Relaxed structures from a DFT study of O on Se's site in free-standing monolayer SnSe (puckered)

They can include metastable forms and reference structures, such as a clean host or a free molecule. Learned potentials proposed many of the starting structures, and made any amorphous part.

A slab (OSe97Sn98, charge +2), relaxed in r2SCAN+rVV10:
196
Lattice="29.1765 0 0 0 31.4461 0 0 0 19" pbc="T T F"
Se 2.187 29.556 7.46
Sn 0.013 31.424 7.809
Sn 4.208 26.924 8.047
Sn 4.332 0.26 8.103
Sn 0.009 26.983 8.115
Sn 24.916 0.157 8.248
Sn 8.461 0.153 8.313
Sn 29.14 4.575 8.318
Sn 8.354 26.979 8.313
Se 27.032 29.729 8.32
Sn 12.556 0.022 8.383
Sn 16.682 0.013 8.418
Sn 20.8 0.027 8.375
Se 1.98 2.651 8.44
Sn 4.083 4.535 8.439
Sn 20.772 4.61 8.448
Sn 4.176 22.414 8.353
Sn 29.165 22.419 8.377
Se 2.081 25.144 8.444
Sn 16.694 26.945 8.449
Sn 12.519 26.964 8.415
Sn 25.051 27.065 8.403
Se 6.309 29.798 8.431
Sn 16.671 4.547 8.462
Sn 25.002 4.537 8.456
Sn 8.405 4.6 8.493
Sn 12.582 4.601 8.478
Sn 4.151 9.028 8.477
Sn 8.258 8.995 8.539
Sn 25.021 9.055 8.5
Sn 29.164 9.055 8.47
Sn 4.167 13.495 8.516
Sn 29.173 13.502 8.513
Sn 4.175 17.95 8.48
Sn 8.35 17.969 8.53
Sn 29.17 17.957 8.491
Sn 8.344 22.463 8.462
Sn 12.513 22.478 8.512
Sn 25.019 22.486 8.512
Sn 20.879 26.976 8.455
Se 6.148 2.596 8.622
Se 22.866 2.75 8.648
Sn 12.479 9.012 8.584
Sn 20.865 9.008 8.558
Sn 16.673 9.084 8.563
Sn 16.661 13.446 8.632
Sn 8.328 13.501 8.555
Sn 12.46 13.497 8.595
Sn 20.852 13.525 8.593
Sn 24.997 13.522 8.552
Sn 12.527 17.98 8.59
Sn 16.667 18.001 8.604
Sn 20.812 17.981 8.604
Sn 24.995 17.979 8.55
Sn 16.692 22.497 8.55
Sn 20.869 22.518 8.563
Se 6.249 25.111 8.592
Se 10.437 29.636 8.622
Se 22.927 29.656 8.633
Se 27.202 2.569 8.665
Se 14.603 2.679 8.726
Se 18.74 2.687 8.712
Se 10.482 2.754 8.691
Se 23.001 7.065 8.74
Se 2.07 7.168 8.702
Se 27.066 7.185 8.728
Se 2.079 20.576 8.686
Se 6.261 20.588 8.721
Se 10.398 25.123 8.68
Se 14.588 25.096 8.741
Se 27.155 25.198 8.689
Se 14.606 29.587 8.675
Se 18.755 29.587 8.683
Se 10.316 7.043 8.766
Se 6.206 7.104 8.767
Se 14.585 7.2 8.803
Se 18.751 7.196 8.793
Se 2.08 11.619 8.773
Se 6.256 11.625 8.798
Se 10.41 11.617 8.841
Se 14.53 11.561 8.842
Se 18.787 11.582 8.842
Se 27.076 11.639 8.785
Se 22.904 11.652 8.838
Se 2.083 16.096 8.77
Se 6.267 16.095 8.792
Se 10.444 16.108 8.84
Se 22.898 16.112 8.85
Se 27.076 16.102 8.801
Se 10.416 20.61 8.801
Se 14.594 20.63 8.835
Se 22.956 20.637 8.837
Se 27.081 20.586 8.752
Se 18.797 25.104 8.765
Se 23.012 25.171 8.778
Se 14.616 16.105 8.873
Se 18.725 16.105 8.878
Se 18.799 20.651 8.851
O 0.652 31.182 9.831
Sn 2.067 29.556 9.992
Se 3.977 27.698 10.645
Se 3.658 0.063 10.836
Sn 1.3 1.531 10.796
Se 0.252 27.842 10.753
Se 24.956 0.523 10.94
Se 20.812 0.411 11.044
Se 8.378 0.5 10.999
Se 0.006 4.902 11.002
Se 0.055 22.912 11.026
Se 4.13 22.92 11
Se 8.244 27.449 10.961
Se 25.217 27.621 11.047
Sn 27.181 29.597 10.99
Se 12.527 0.388 11.055
Se 16.673 0.386 11.094
Se 4.057 4.81 11.104
Se 16.671 4.895 11.138
Se 20.824 4.927 11.139
Se 29.164 9.368 11.147
Se 4.165 18.369 11.142
Se 8.268 22.938 11.125
Sn 2.105 24.816 11.143
Se 12.472 27.382 11.077
Se 16.681 27.366 11.109
Se 20.905 27.409 11.111
Sn 6.22 29.367 11.093
Se 8.186 4.721 11.192
Se 25.126 4.755 11.158
Se 12.522 4.932 11.167
Se 8.29 9.348 11.205
Se 20.92 9.292 11.241
Se 4.154 9.357 11.154
Se 25.015 9.386 11.174
Se 0.005 13.86 11.184
Se 4.16 13.858 11.185
Se 8.328 13.865 11.226
Se 25.01 13.869 11.227
Se 0.014 18.367 11.155
Se 8.321 18.377 11.195
Se 25.027 18.371 11.219
Se 12.458 22.925 11.17
Se 16.686 22.916 11.211
Se 20.918 22.948 11.229
Se 25.108 22.953 11.179
Sn 22.82 2.319 11.309
Sn 6.429 2.467 11.275
Sn 26.883 2.517 11.307
Se 12.4 9.273 11.265
Se 16.669 9.392 11.25
Se 16.658 13.783 11.301
Se 12.498 13.863 11.266
Se 20.827 13.873 11.268
Se 12.506 18.384 11.255
Se 16.678 18.418 11.268
Se 20.846 18.383 11.27
Sn 6.214 24.792 11.26
Sn 27.169 24.779 11.345
Sn 10.4 29.26 11.29
Sn 22.977 29.329 11.313
Sn 14.61 2.249 11.385
Sn 10.511 2.296 11.351
Sn 18.726 2.266 11.373
Sn 6.097 6.676 11.428
Sn 2.052 6.755 11.37
Sn 10.48 6.796 11.424
Sn 22.859 6.807 11.392
Sn 27.17 6.762 11.385
Sn 2.076 11.238 11.44
Sn 2.083 15.736 11.444
Sn 2.09 20.246 11.37
Sn 6.238 20.242 11.398
Sn 27.117 20.237 11.426
Sn 10.387 24.797 11.361
Sn 14.578 24.771 11.42
Sn 18.784 24.789 11.444
Sn 22.98 24.816 11.44
Sn 14.587 29.225 11.351
Sn 18.777 29.23 11.361
Sn 14.625 6.778 11.467
Sn 18.722 6.774 11.456
Sn 6.216 11.236 11.466
Sn 10.336 11.22 11.504
Sn 14.548 11.214 11.505
Sn 18.791 11.22 11.503
Sn 22.969 11.247 11.5
Sn 27.098 11.257 11.452
Sn 6.236 15.735 11.464
Sn 10.404 15.739 11.508
Sn 14.579 15.711 11.535
Sn 18.741 15.711 11.54
Sn 22.93 15.742 11.517
Sn 27.105 15.736 11.472
Sn 10.415 20.243 11.469
Sn 22.939 20.236 11.501
Sn 14.588 20.275 11.505
Sn 18.762 20.276 11.518

A slab (OSe49Sn50, charge +1, net moment 1 μB), relaxed in r2SCAN+rVV10:
100
Lattice="20.8404 0 0 0 22.4615 0 0 0 19" pbc="T T F"
Sn 20.715 18.061 7.893
Sn 0.015 0.082 7.98
Sn 20.808 13.512 8
Sn 4.074 13.598 8.032
Sn 4.08 18.083 7.988
Sn 16.646 18.056 8.044
Se 2.36 20.337 8.021
Sn 4.287 22.379 7.954
Sn 8.379 0.039 8.127
Sn 12.48 0.086 8.127
Sn 16.614 0.187 8.1
Sn 0.067 4.406 8.081
Sn 4.187 4.515 8.147
Sn 16.753 8.893 8.126
Sn 0.031 8.995 8.103
Sn 4.148 9.038 8.092
Sn 12.587 13.381 8.088
Sn 16.69 13.478 8.053
Sn 8.228 13.644 8.105
Sn 8.438 17.898 8.058
Sn 12.547 18.023 8.101
Se 2.166 2.592 8.195
Sn 8.304 4.569 8.157
Sn 16.58 4.619 8.217
Sn 12.402 4.651 8.187
Sn 8.217 9.104 8.16
Sn 12.375 9.133 8.178
Se 18.69 16.146 8.213
Se 1.976 16.245 8.193
Se 6.28 2.652 8.302
Se 2.122 7.14 8.322
Se 18.772 11.609 8.266
Se 2.055 11.66 8.285
Se 6.168 11.775 8.325
Se 6.492 15.89 8.268
Se 10.543 16.093 8.315
Se 14.628 16.153 8.301
Se 6.369 20.565 8.262
Se 10.452 20.623 8.317
Se 14.582 20.711 8.335
Se 18.688 20.788 8.301
Se 10.385 2.706 8.398
Se 14.467 2.789 8.409
Se 14.854 6.848 8.427
Se 18.846 7.088 8.371
Se 6.208 7.158 8.41
Se 10.301 7.267 8.419
Se 10.646 11.375 8.351
Se 14.671 11.563 8.353
Se 19.113 2.324 8.469
O 0.718 22.421 9.963
Se 20.737 18.518 10.544
Se 4.185 0.332 10.631
Sn 1.8 20.636 10.646
Sn 1.724 1.693 10.728
Se 16.717 13.888 10.733
Se 20.806 13.941 10.668
Se 4.044 14.034 10.7
Se 4.328 18.177 10.666
Se 8.41 18.32 10.729
Se 16.681 18.47 10.733
Se 8.319 0.389 10.796
Se 12.458 0.426 10.802
Se 16.563 0.547 10.782
Se 4.144 4.818 10.821
Se 0.128 4.859 10.755
Se 8.275 4.906 10.833
Se 0.029 9.389 10.776
Se 16.78 9.351 10.794
Se 4.136 9.464 10.759
Se 8.215 9.537 10.825
Se 8.559 13.689 10.78
Se 12.611 13.842 10.76
Se 12.547 18.395 10.777
Se 16.975 4.588 10.897
Se 12.384 5.038 10.861
Se 12.735 9.155 10.854
Sn 18.798 11.274 10.942
Sn 18.746 15.816 10.886
Sn 1.978 15.904 10.876
Sn 6.092 15.946 10.934
Sn 6.289 20.144 10.939
Sn 18.687 20.34 10.946
Sn 6.187 2.258 10.976
Sn 18.891 6.654 11.044
Sn 2.124 6.752 11.002
Sn 14.684 11.166 11.023
Sn 2.054 11.315 10.961
Sn 6.142 11.4 11.002
Sn 10.275 11.417 11.019
Sn 10.51 15.681 10.983
Sn 14.629 15.745 10.962
Sn 10.432 20.24 10.993
Sn 14.564 20.321 11.006
Sn 10.349 2.282 11.069
Sn 14.463 2.363 11.077
Sn 18.643 2.381 11.107
Sn 6.162 6.729 11.083
Sn 10.279 6.86 11.093
Sn 14.446 6.908 11.088

A slab (OSe49Sn50, charge +1, net moment 1 μB), relaxed in rev-vdW-DF2:
100
Lattice="21.3365 0 0 0 21.9672 0 0 0 19" pbc="T T F"
Sn 4.327 0.052 8.023
Sn 21.296 17.653 8.012
Se 2.272 19.977 7.972
Sn 0.112 0.052 8.085
Sn 0.017 4.462 8.136
Sn 0.004 8.87 8.144
Sn 4.261 8.875 8.136
Sn 12.828 13.224 8.137
Sn 4.253 13.276 8.087
Sn 8.496 13.311 8.141
Sn 17.068 13.263 8.125
Sn 21.326 13.262 8.085
Se 2.119 15.736 8.141
Sn 8.581 17.625 8.103
Sn 4.248 17.672 8.058
Sn 17.073 17.697 8.142
Sn 8.554 0.105 8.161
Sn 12.799 0.113 8.186
Sn 17.073 0.139 8.178
Se 2.143 2.523 8.174
Se 6.424 2.54 8.219
Sn 4.249 4.469 8.173
Sn 8.524 4.499 8.183
Sn 12.784 4.523 8.213
Sn 17.065 4.499 8.247
Se 2.156 6.935 8.235
Sn 17.092 8.846 8.173
Sn 8.497 8.879 8.173
Sn 12.766 8.909 8.208
Se 2.142 11.313 8.201
Se 19.215 11.317 8.216
Se 6.406 11.354 8.224
Se 6.514 15.62 8.174
Se 10.727 15.714 8.225
Se 19.181 15.703 8.17
Sn 12.822 17.684 8.16
Se 6.453 20.103 8.174
Se 10.696 20.113 8.239
Se 19.314 2.456 8.306
Se 10.681 2.553 8.29
Se 14.92 2.578 8.307
Se 15.036 6.836 8.313
Se 6.4 6.915 8.291
Se 19.221 6.916 8.284
Se 10.655 6.962 8.295
Se 10.771 11.229 8.257
Se 14.958 11.3 8.264
Se 14.98 15.743 8.252
Se 14.956 20.141 8.266
Se 19.221 20.174 8.285
O 0.688 0.014 10.128
Se 4.262 0.305 10.749
Se 21.3 17.945 10.719
Sn 1.921 20.141 10.696
Sn 1.775 1.767 10.799
Se 0.016 13.543 10.802
Se 17.095 13.526 10.848
Se 4.242 13.564 10.805
Se 4.308 17.868 10.758
Se 8.546 17.895 10.821
Se 8.527 0.335 10.873
Se 12.792 0.328 10.902
Se 17.032 0.406 10.895
Sn 6.335 2.294 10.94
Se 0.049 4.749 10.85
Se 4.246 4.675 10.883
Se 8.511 4.713 10.903
Se 12.773 4.788 10.93
Se 12.891 9.049 10.94
Se 0.025 9.131 10.863
Se 4.273 9.15 10.855
Se 17.108 9.139 10.888
Se 8.51 9.167 10.888
Sn 2.134 11.1 10.918
Sn 6.369 11.116 10.942
Sn 19.216 11.094 10.932
Se 8.607 13.475 10.861
Se 12.835 13.523 10.859
Sn 2.115 15.531 10.863
Sn 10.677 15.462 10.94
Sn 19.222 15.504 10.891
Sn 6.322 15.564 10.891
Se 12.822 17.928 10.879
Se 17.12 17.968 10.874
Sn 6.365 19.814 10.898
Sn 10.607 2.279 11.008
Sn 14.871 2.304 11.028
Sn 19.06 2.415 11.007
Se 17.236 4.58 10.987
Sn 6.32 6.629 11.009
Sn 2.141 6.666 10.956
Sn 10.601 6.701 11.013
Sn 19.292 6.661 11.005
Sn 14.818 6.782 11.011
Sn 10.587 11.13 10.961
Sn 14.981 11.07 10.98
Sn 14.933 15.454 10.958
Sn 10.645 19.864 10.961
Sn 14.901 19.901 10.984
Sn 19.177 19.856 10.98

A slab (OSe49Sn50), relaxed in rev-vdW-DF2:
100
Lattice="21.3365 0 0 0 21.9672 0 0 0 19" pbc="T T F"
Sn -0.001 0.188 7.99
Sn 0 4.512 7.965
Sn 4.257 0.062 8.054
Sn 8.534 0.083 8.136
Sn 12.802 0.083 8.135
Sn 17.078 0.061 8.054
Se 2.155 2.58 8.065
Se 19.181 2.581 8.062
Sn 4.281 4.484 8.087
Sn 8.531 4.467 8.141
Sn 12.805 4.467 8.14
Sn 17.054 4.484 8.083
Sn 0 8.89 8.119
Sn 4.281 8.882 8.148
Sn 17.057 8.881 8.148
Sn 0.001 17.643 8.124
Se 6.397 2.529 8.208
Se 10.668 2.533 8.24
Se 14.939 2.529 8.207
Se 2.141 6.959 8.196
Se 19.197 6.958 8.197
Sn 8.535 8.861 8.187
Sn 12.801 8.861 8.187
Sn 0 13.26 8.16
Sn 4.282 13.27 8.178
Sn 8.544 13.283 8.209
Sn 12.792 13.283 8.208
Sn 17.054 13.27 8.176
Sn 4.244 17.678 8.175
Sn 8.529 17.682 8.191
Sn 12.806 17.681 8.19
Sn 17.092 17.677 8.174
Se 6.397 20.103 8.234
Se 14.938 20.103 8.233
Se 6.41 6.943 8.277
Se 10.668 6.928 8.28
Se 14.926 6.943 8.275
Se 2.145 11.337 8.268
Se 6.424 11.337 8.298
Se 14.913 11.338 8.296
Se 19.191 11.338 8.267
Se 10.668 11.361 8.326
Se 2.141 15.711 8.273
Se 10.668 15.737 8.311
Se 19.197 15.711 8.273
Se 6.364 15.764 8.324
Se 14.972 15.764 8.324
Se 10.668 20.111 8.267
Se 2.066 20.164 8.292
Se 19.269 20.162 8.287
O 21.333 0.821 10.04
Se 17.121 0.332 10.749
Sn 1.75 2.006 10.702
Sn 19.584 2.009 10.7
Se 0.002 4.698 10.694
Se 4.215 0.333 10.75
Se 8.515 0.352 10.845
Se 12.822 0.352 10.844
Se 4.228 4.686 10.802
Se 17.109 4.684 10.799
Se 0 9.124 10.835
Se 0 17.875 10.833
Sn 6.327 2.271 10.92
Sn 15.009 2.272 10.919
Se 8.522 4.707 10.856
Se 12.816 4.707 10.855
Sn 2.13 6.627 10.9
Sn 19.206 6.623 10.901
Se 4.263 9.111 10.866
Se 8.543 9.119 10.901
Se 12.794 9.119 10.9
Se 17.073 9.111 10.865
Se 0 13.515 10.875
Se 4.275 13.521 10.891
Se 17.061 13.521 10.889
Se 8.526 13.558 10.924
Se 12.811 13.558 10.924
Se 4.187 17.996 10.899
Se 8.514 17.957 10.898
Se 12.822 17.957 10.897
Se 17.15 17.997 10.898
Sn 10.669 2.279 10.955
Sn 6.35 6.611 10.986
Sn 10.668 6.635 10.989
Sn 14.988 6.609 10.983
Sn 2.13 11.044 10.979
Sn 6.396 11.045 11.006
Sn 10.669 11.034 11.035
Sn 14.941 11.045 11.005
Sn 19.207 11.044 10.978
Sn 2.125 15.448 10.988
Sn 19.212 15.448 10.988
Sn 6.408 15.456 11.03
Sn 10.668 15.512 11.021
Sn 14.929 15.456 11.03
Sn 2.109 19.85 10.986
Sn 6.37 19.935 10.955
Sn 10.669 19.88 10.987
Sn 14.967 19.935 10.954
Sn 19.228 19.851 10.982

A slab (OSe97Sn98), relaxed in r2SCAN+rVV10:
196
Lattice="29.1765 0 0 0 31.4461 0 0 0 19" pbc="T T F"
Sn 0.001 0.174 7.946
Sn 0.001 4.556 7.887
Sn 4.152 -0.002 7.966
Sn 4.183 4.542 8.029
Sn 24.994 4.543 8.027
Sn 0 26.948 8.035
Sn 25.025 31.443 7.966
Sn 8.333 0.026 8.071
Sn 12.504 0.026 8.107
Sn 16.67 0.026 8.107
Sn 20.844 0.026 8.07
Se 2.089 2.684 8.127
Se 27.088 2.684 8.122
Sn 8.33 4.515 8.081
Sn 12.501 4.521 8.113
Sn 16.674 4.521 8.113
Sn 20.846 4.514 8.08
Sn 0 9.046 8.062
Sn 4.181 9.033 8.087
Sn 8.332 9.012 8.142
Sn 20.844 9.012 8.14
Sn 24.996 9.033 8.085
Sn 0 13.522 8.12
Sn 4.18 13.521 8.137
Sn 24.996 13.521 8.135
Sn 0 18 8.137
Sn 24.996 18.002 8.149
Sn 0 22.479 8.122
Sn 4.176 22.484 8.133
Sn 25.001 22.484 8.132
Sn 4.136 27.008 8.115
Sn 8.319 27.009 8.135
Sn 12.496 26.99 8.147
Sn 16.68 26.99 8.146
Sn 20.857 27.009 8.133
Sn 25.041 27.009 8.114
Sn 12.501 9.01 8.156
Sn 16.675 9.009 8.155
Sn 8.348 13.513 8.168
Sn 12.507 13.502 8.186
Sn 16.669 13.502 8.185
Sn 20.828 13.513 8.166
Sn 4.181 18.002 8.151
Sn 8.35 18.008 8.178
Sn 12.51 18.012 8.196
Sn 16.666 18.012 8.195
Sn 20.826 18.007 8.176
Sn 8.338 22.503 8.169
Sn 12.504 22.525 8.189
Sn 16.672 22.525 8.188
Sn 20.838 22.503 8.166
Se 6.238 2.643 8.279
Se 10.414 2.646 8.343
Se 18.762 2.646 8.34
Se 22.938 2.643 8.276
Se 2.088 7.172 8.283
Se 27.088 7.172 8.282
Se 6.244 29.591 8.308
Se 22.933 29.59 8.306
Se 2.005 29.667 8.312
Se 27.172 29.668 8.313
Se 14.588 2.653 8.361
Se 6.244 7.143 8.363
Se 10.413 7.138 8.383
Se 14.588 7.137 8.392
Se 18.764 7.137 8.382
Se 22.932 7.143 8.36
Se 6.263 11.647 8.398
Se 10.425 11.632 8.424
Se 14.588 11.626 8.432
Se 18.751 11.633 8.422
Se 22.914 11.647 8.396
Se 2.091 11.654 8.363
Se 27.086 11.654 8.363
Se 2.091 16.134 8.394
Se 6.268 16.135 8.418
Se 10.436 16.136 8.444
Se 18.74 16.136 8.442
Se 22.908 16.135 8.416
Se 27.086 16.134 8.393
Se 2.09 20.616 8.391
Se 6.266 20.617 8.417
Se 10.416 20.65 8.443
Se 18.76 20.65 8.441
Se 22.91 20.618 8.415
Se 27.087 20.616 8.39
Se 2.092 25.091 8.353
Se 10.404 25.128 8.417
Se 14.588 25.123 8.424
Se 18.772 25.128 8.415
Se 27.085 25.091 8.352
Se 6.21 25.161 8.406
Se 22.967 25.161 8.404
Se 10.417 29.604 8.363
Se 14.588 29.602 8.376
Se 18.759 29.605 8.361
Se 14.588 16.143 8.451
Se 14.588 20.653 8.451
O 0.001 0.835 9.96
Se 4.082 0.395 10.611
Se 25.094 0.396 10.611
Se 0 4.861 10.569
Se 8.293 0.413 10.731
Se 20.883 0.414 10.73
Sn 1.698 1.993 10.704
Sn 27.479 1.993 10.699
Se 4.114 4.834 10.702
Se 25.062 4.834 10.7
Se 20.876 4.862 10.75
Se 0 9.383 10.732
Se 0 27.322 10.692
Se 12.495 0.413 10.769
Se 16.681 0.413 10.768
Se 8.3 4.862 10.751
Se 12.491 4.878 10.781
Se 16.686 4.878 10.781
Se 4.155 9.372 10.758
Se 8.323 9.368 10.809
Se 12.497 9.36 10.825
Se 16.68 9.36 10.824
Se 20.853 9.368 10.807
Se 25.021 9.372 10.756
Se 0 13.88 10.787
Se 4.168 13.881 10.804
Se 8.339 13.877 10.835
Se 20.838 13.877 10.833
Se 25.008 13.881 10.802
Se 0 18.377 10.801
Se 4.168 18.376 10.816
Se 8.34 18.381 10.844
Se 20.836 18.382 10.841
Se 25.008 18.376 10.815
Se 0 22.869 10.785
Se 4.164 22.872 10.796
Se 8.311 22.907 10.833
Se 20.865 22.908 10.83
Se 25.012 22.872 10.794
Se 8.292 27.413 10.793
Se 12.491 27.388 10.807
Se 16.686 27.389 10.806
Se 20.884 27.413 10.792
Se 4.085 27.452 10.785
Se 25.092 27.452 10.784
Sn 6.152 2.271 10.94
Sn 23.024 2.272 10.938
Sn 2.061 6.722 10.936
Sn 27.115 6.722 10.935
Se 12.508 13.873 10.852
Se 16.669 13.873 10.851
Se 12.504 18.401 10.86
Se 16.673 18.401 10.859
Se 12.493 22.908 10.853
Se 16.684 22.908 10.852
Sn 10.39 2.272 11.009
Sn 14.588 2.277 11.027
Sn 18.786 2.274 11.006
Sn 6.189 6.705 11.021
Sn 10.388 6.734 11.043
Sn 18.789 6.734 11.041
Sn 22.988 6.705 11.018
Sn 2.077 11.246 11.025
Sn 27.099 11.246 11.024
Sn 2.073 24.746 11.025
Sn 27.103 24.746 11.024
Sn 2.021 29.261 10.961
Sn 6.208 29.319 10.986
Sn 10.394 29.263 11.035
Sn 14.588 29.253 11.046
Sn 18.783 29.264 11.033
Sn 22.969 29.319 10.985
Sn 27.155 29.261 10.962
Sn 14.588 6.74 11.052
Sn 6.236 11.236 11.058
Sn 10.408 11.23 11.086
Sn 14.589 11.226 11.093
Sn 18.768 11.23 11.084
Sn 22.94 11.236 11.056
Sn 2.082 15.748 11.058
Sn 6.251 15.747 11.082
Sn 10.421 15.745 11.106
Sn 14.588 15.741 11.113
Sn 18.755 15.745 11.105
Sn 22.925 15.747 11.08
Sn 27.094 15.748 11.058
Sn 2.084 20.246 11.058
Sn 6.249 20.249 11.082
Sn 22.927 20.249 11.08
Sn 27.092 20.246 11.057
Sn 10.417 20.259 11.106
Sn 14.588 20.274 11.113
Sn 18.759 20.26 11.105
Sn 6.233 24.756 11.066
Sn 10.407 24.782 11.082
Sn 14.588 24.775 11.092
Sn 18.77 24.783 11.08
Sn 22.943 24.756 11.064

A slab (OSe49Sn50, charge -1, net moment 1 μB), relaxed in rev-vdW-DF2:
100
Lattice="21.3365 0 0 0 21.9672 0 0 0 19" pbc="T T F"
Sn 4.319 0.027 8.014
Sn 0.039 0.085 7.995
Sn 21.27 17.632 8.035
Se 2.289 19.916 7.976
Sn 8.532 0.106 8.138
Se 2.152 2.538 8.143
Sn 0.005 4.427 8.1
Sn 4.25 4.477 8.149
Sn 21.303 13.254 8.144
Sn 8.562 17.631 8.145
Sn 4.208 17.689 8.071
Sn 12.76 0.11 8.167
Sn 17.031 0.121 8.151
Se 6.419 2.508 8.188
Sn 8.502 4.503 8.172
Sn 12.749 4.524 8.207
Sn 17.007 4.514 8.235
Se 2.151 6.911 8.235
Sn 17.067 8.839 8.204
Sn 4.251 8.877 8.175
Sn 8.489 8.903 8.213
Sn 12.723 8.925 8.243
Sn 21.324 8.862 8.175
Se 2.146 11.314 8.246
Sn 12.803 13.248 8.201
Sn 17.03 13.246 8.189
Sn 4.245 13.282 8.151
Sn 8.472 13.33 8.199
Se 6.539 15.583 8.231
Se 2.096 15.718 8.177
Se 19.168 15.675 8.206
Sn 12.785 17.678 8.188
Sn 17.038 17.689 8.168
Se 6.451 20.07 8.175
Se 10.691 20.089 8.241
Se 19.364 2.36 8.296
Se 10.673 2.528 8.264
Se 14.908 2.57 8.287
Se 15.065 6.776 8.325
Se 6.406 6.915 8.296
Se 10.633 6.931 8.297
Se 19.223 6.924 8.283
Se 10.794 11.199 8.303
Se 6.386 11.327 8.268
Se 14.94 11.271 8.303
Se 19.204 11.298 8.264
Se 10.715 15.669 8.268
Se 14.973 15.727 8.289
Se 14.94 20.102 8.259
Se 19.213 20.18 8.26
O 0.643 0.032 10.033
Se 4.231 0.281 10.724
Sn 1.706 1.8 10.741
Se 21.282 17.931 10.727
Sn 1.836 20.191 10.653
Se 8.521 0.32 10.848
Se 0.034 4.698 10.811
Se 0.003 13.517 10.848
Se 4.313 17.831 10.776
Se 8.54 17.906 10.849
Se 12.8 0.327 10.879
Se 17.028 0.361 10.865
Sn 6.3 2.27 10.894
Se 4.236 4.652 10.858
Se 8.498 4.687 10.889
Se 12.764 4.757 10.922
Sn 2.107 6.647 10.944
Se 0.022 9.104 10.886
Se 4.256 9.113 10.884
Se 17.109 9.102 10.914
Se 8.501 9.167 10.921
Se 8.634 13.408 10.91
Se 12.853 13.532 10.911
Se 17.089 13.495 10.897
Se 4.224 13.567 10.856
Sn 2.069 15.535 10.897
Sn 19.195 15.509 10.922
Sn 6.257 15.595 10.934
Se 12.818 17.905 10.898
Se 17.14 17.976 10.889
Sn 6.336 19.829 10.893
Sn 19.173 19.907 10.949
Sn 10.596 2.275 10.971
Sn 14.881 2.3 10.994
Sn 19.118 2.342 10.982
Se 17.279 4.524 10.957
Sn 6.286 6.616 11.003
Sn 19.271 6.641 10.991
Sn 10.592 6.672 11.004
Sn 14.837 6.751 11.024
Se 12.922 8.974 10.956
Sn 14.974 11.03 11.012
Sn 2.093 11.094 10.959
Sn 6.334 11.095 10.98
Sn 10.557 11.144 11.006
Sn 19.2 11.09 10.978
Sn 10.674 15.433 10.98
Sn 14.942 15.47 10.994
Sn 10.629 19.858 10.954
Sn 14.895 19.899 10.968
